Trigonal Mg2Cu3As from first principles

This crystal was derived from Mg2Ni3As (R-3m; itself a constructed crystal) by replacing Ni by Cu.

How was it computed?
Structure relaxed by r2SCAN in our DFT code. Also run on that structure: RPA@r2SCAN (VASP). Relaxed separately: the hybrid HSE06 (our DFT code) and PBEsol (our DFT code).

Computing times, on virtual CPUs of a shared AMD EPYC server
Method | k-points | One run
r2SCAN (our DFT code) | 10×10×10 | 58 s on 1 CPU
PBEsol (our DFT code) | 10×10×10 | 37 s on 1 CPU
MS-PBEl (VASP) | 10×10×10 | not given
r2SCAN (our DFT code, second run) | 10×10×10 | 42 s on 1 CPU
HSE06 (our DFT code) | 8×8×8 | 40 s on 6 CPUs
RPA@r2SCAN (VASP) | n/a | not given
One run is the wall time to compute the 6-atom cell from scratch, at fixed geometry with those k-points, plus any analysis of its bands, orbitals and charges, which differs between methods. The RPA's time for a cell covers about twenty starts of its program, on the primitive cell and several k-meshes, which count as one run.

The RPA's numerical error is about 5 meV per atom in a crystal with a clear gap and 15 in one without, or at times three times that, so it doesn't resolve smaller differences. HSE06 tends to make a metal's bands too wide and its moments too large, so a GGA is often nearer to measurement. The density of states is a broadened average over interpolated bands, and can be 20% or more from the value at the Fermi level itself.

Where are the atoms?
The crystal is trigonal (R-3m). Its primitive cell in POSCAR format:
Mg2Cu3As
1.0
2.5129 1.4508 4.0582
-2.5129 1.4508 4.0582
0 -2.9016 4.0582
Mg Cu As
2 3 1
Direct
0.377 0.377 0.377
0.623 0.623 0.623
0 0 0.5
0.5 0 0
0 0.5 0
0 0 0

What does the calculation predict?
Property | Method and value
Formation energy (eV/atom) | r2SCAN gives −0.167, HSE06 gives −0.184, PBEsol gives −0.175, RPA@r2SCAN gives −0.159
Volume per atom (Å³) | r2SCAN gives 14.79, HSE06 gives 15.24, PBEsol gives 14.66
Bulk modulus (GPa) | PBEsol gives 97
Density of states at E_F (states/eV per atom) | r2SCAN gives 0.25, HSE06 gives 0.25, PBEsol gives 0.26
Shear modulus (GPa) | PBEsol gives 50
Debye temperature from elasticity (K) | PBEsol gives 394
Highest phonon at Γ (cm⁻¹) | r2SCAN gives 287, HSE06 gives 274, PBEsol gives 292

It has no band gap in r2SCAN. It has none in HSE06 either. The machine-learned potential SevenNet-0 disagrees on the shear modulus, giving 26 GPa.

What is known of its stability?
At 0 K, r2SCAN finds no imaginary vibration at the zone centre.